Relaxed structures: Fm-3m Na2S(111) on P63/mmc WSe2(0001)

4 cells of Na2S(111) on 7 of WSe2(0001), with [1-10] along [5-4-10]; the film is strained by −4.7% and −4.7% in the plane and +3.2% along its normal. The learned potential PET-MAD placed the film on the substrate, for up to three pairs of terminations. DFT then relaxed up to 6 Å on each side of the interface, with the rest of the substrate held and the rest of the film rigid, and the same atoms of each slab alone.

The interface (40 Na, 20 S, 56 Se and 28 W atoms), relaxed in r2SCAN+rVV10:
144
Lattice="-1.6497 8.5719 0 -6.5986 -5.7146 0 0 0 57.6" pbc="T T F"
Se -6.592 -1.912 7.112
Se -3.293 -1.912 7.112
Se -4.942 0.946 7.112
Se -1.643 0.946 7.112
Se -6.592 3.803 7.112
Se -3.293 3.803 7.112
Se -1.643 6.66 7.112
W -6.595 -3.817 8.775
W -4.945 -0.959 8.775
W -1.646 -0.959 8.775
W -6.595 1.898 8.775
W -3.296 1.898 8.775
W -4.945 4.755 8.775
W -1.646 4.755 8.775
Se -6.595 -1.912 10.436
Se -3.296 -1.912 10.436
Se -4.945 0.945 10.436
Se -1.646 0.945 10.436
Se -6.595 3.803 10.436
Se -3.296 3.803 10.436
Se -1.646 6.66 10.436
Se -6.599 -3.81 13.752
Se -4.949 -0.952 13.752
Se -1.65 -0.952 13.752
Se -6.599 1.905 13.752
Se -3.299 1.905 13.752
Se -4.949 4.762 13.752
Se -1.65 4.762 13.752
W -6.599 -1.905 15.418
W -3.299 -1.905 15.418
W -4.949 0.952 15.418
W -1.65 0.952 15.418
W -6.599 3.81 15.418
W -3.299 3.81 15.418
W -1.65 6.667 15.418
Se -6.599 -3.81 17.084
Se -4.949 -0.952 17.084
Se -1.65 -0.952 17.084
Se -6.599 1.905 17.084
Se -3.299 1.905 17.084
Se -4.949 4.762 17.084
Se -1.65 4.762 17.084
Se -6.599 -1.905 20.293
Se -3.299 -1.905 20.293
Se -4.949 0.952 20.293
Se -1.65 0.952 20.293
Se -6.599 3.81 20.293
Se -3.299 3.81 20.293
Se -1.65 6.667 20.293
W -6.599 -3.81 21.96
W -4.949 -0.952 21.96
W -1.65 -0.952 21.96
W -6.599 1.905 21.96
W -3.299 1.905 21.96
W -4.949 4.762 21.96
W -1.65 4.762 21.96
Se -6.599 -1.905 23.626
Se -3.299 -1.905 23.626
Se -4.949 0.952 23.626
Se -1.65 0.952 23.626
Se -6.599 3.81 23.626
Se -3.299 3.81 23.626
Se -1.65 6.667 23.626
Se -6.59 -3.812 26.897
Se -4.942 -0.954 26.893
Se -1.645 -0.958 26.898
Se -6.595 1.904 26.894
Se -3.296 1.905 26.898
Se -4.944 4.759 26.9
Se -1.645 4.758 26.893
W -6.591 -1.903 28.56
W -3.298 -1.909 28.566
W -4.95 0.949 28.56
W -1.644 0.949 28.56
W -6.591 3.804 28.567
W -3.293 3.81 28.566
W -1.641 6.658 28.56
Se -6.599 -3.807 30.224
Se -4.945 -0.951 30.233
Se -1.637 -0.953 30.221
Se -6.596 1.899 30.234
Se -3.296 1.896 30.222
Se -4.943 4.76 30.241
Se -1.64 4.76 30.234
Na -5.684 -4.329 33.12
Na -2.401 -1.461 33.135
Na -6.517 -0.032 33.069
Na -3.208 2.835 33.132
S -4.874 -1.942 34.085
S -1.564 0.921 34.094
S -5.682 2.343 34.085
S -2.389 5.216 34.092
Na -4.044 0.439 35.115
Na -0.742 3.306 35.118
Na -4.867 4.729 35.118
Na -1.558 7.589 35.117
Na -4.866 -1.939 36.949
Na -1.565 0.92 36.946
Na -5.686 2.347 36.949
Na -2.39 5.208 36.95
S -4.039 0.442 37.969
S -0.741 3.302 37.97
S -4.864 4.73 37.969
S -1.563 7.588 37.97
Na -5.689 -4.318 38.981
Na -2.389 -1.461 38.981
Na -6.513 -0.032 38.981
Na -3.214 2.825 38.981
Na -4.038 0.444 40.824
Na -0.739 3.301 40.824
Na -4.863 4.729 40.824
Na -1.564 7.587 40.824
S -5.688 -4.319 41.832
S -2.389 -1.461 41.832
S -6.513 -0.033 41.832
S -3.214 2.825 41.832
Na -4.864 -1.937 42.839
Na -1.565 0.92 42.839
Na -5.689 2.349 42.839
Na -2.389 5.206 42.839
Na -5.688 -4.319 44.682
Na -2.389 -1.461 44.682
Na -6.513 -0.033 44.682
Na -3.213 2.825 44.682
S -4.863 -1.938 45.691
S -1.564 0.92 45.691
S -5.688 2.348 45.691
S -2.389 5.206 45.691
Na -4.04 0.443 46.693
Na -0.741 3.3 46.693
Na -4.865 4.728 46.693
Na -1.566 7.586 46.693
Na -4.853 -1.935 48.511
Na -1.554 0.922 48.511
Na -5.678 2.351 48.511
Na -2.379 5.208 48.511
S -4.027 0.446 49.554
S -0.728 3.303 49.554
S -4.852 4.732 49.554
S -1.553 7.589 49.554
Na -5.681 -4.317 50.515
Na -2.382 -1.46 50.515
Na -6.506 -0.032 50.515
Na -3.207 2.826 50.515

The strained slab of Fm-3m Na2S(111) alone (40 Na and 20 S atoms), relaxed in r2SCAN+rVV10:
60
Lattice="-1.6497 8.5719 0 -6.5986 -5.7146 0 0 0 30.72" pbc="T T F"
Na -5.69 -4.321 6.685
Na -2.384 -1.469 6.698
Na -6.512 -0.037 6.676
Na -3.21 2.823 6.684
S -4.862 -1.939 7.646
S -5.687 2.346 7.647
S -1.562 0.915 7.655
S -2.382 5.202 7.657
Na -4.041 0.442 8.692
Na -0.736 3.295 8.698
Na -4.865 4.726 8.686
Na -1.558 7.581 8.697
Na -4.861 -1.937 10.504
Na -1.567 0.918 10.508
Na -5.69 2.349 10.501
Na -2.389 5.204 10.502
S -4.039 0.445 11.515
S -0.736 3.3 11.514
S -4.861 4.73 11.512
S -1.563 7.586 11.515
Na -5.688 -4.319 12.509
Na -2.388 -1.462 12.509
Na -6.512 -0.034 12.509
Na -3.213 2.824 12.509
Na -4.037 0.442 14.352
Na -0.738 3.299 14.352
Na -4.862 4.728 14.352
Na -1.563 7.585 14.352
S -5.687 -4.32 15.361
S -2.388 -1.463 15.361
S -6.512 -0.034 15.361
S -3.213 2.823 15.361
Na -4.863 -1.938 16.368
Na -1.563 0.919 16.368
Na -5.688 2.348 16.368
Na -2.388 5.205 16.368
Na -5.687 -4.32 18.21
Na -2.388 -1.463 18.21
Na -6.512 -0.034 18.21
Na -3.212 2.823 18.21
S -4.862 -1.939 19.22
S -1.563 0.918 19.22
S -5.687 2.347 19.22
S -2.388 5.204 19.22
Na -4.039 0.441 20.221
Na -0.74 3.298 20.221
Na -4.864 4.727 20.221
Na -1.565 7.584 20.221
Na -4.852 -1.937 22.04
Na -1.553 0.921 22.04
Na -5.677 2.349 22.04
Na -2.378 5.207 22.04
S -4.026 0.445 23.083
S -0.727 3.302 23.083
S -4.851 4.73 23.083
S -1.552 7.588 23.083
Na -5.68 -4.319 24.044
Na -2.381 -1.462 24.044
Na -6.505 -0.033 24.044
Na -3.206 2.824 24.044
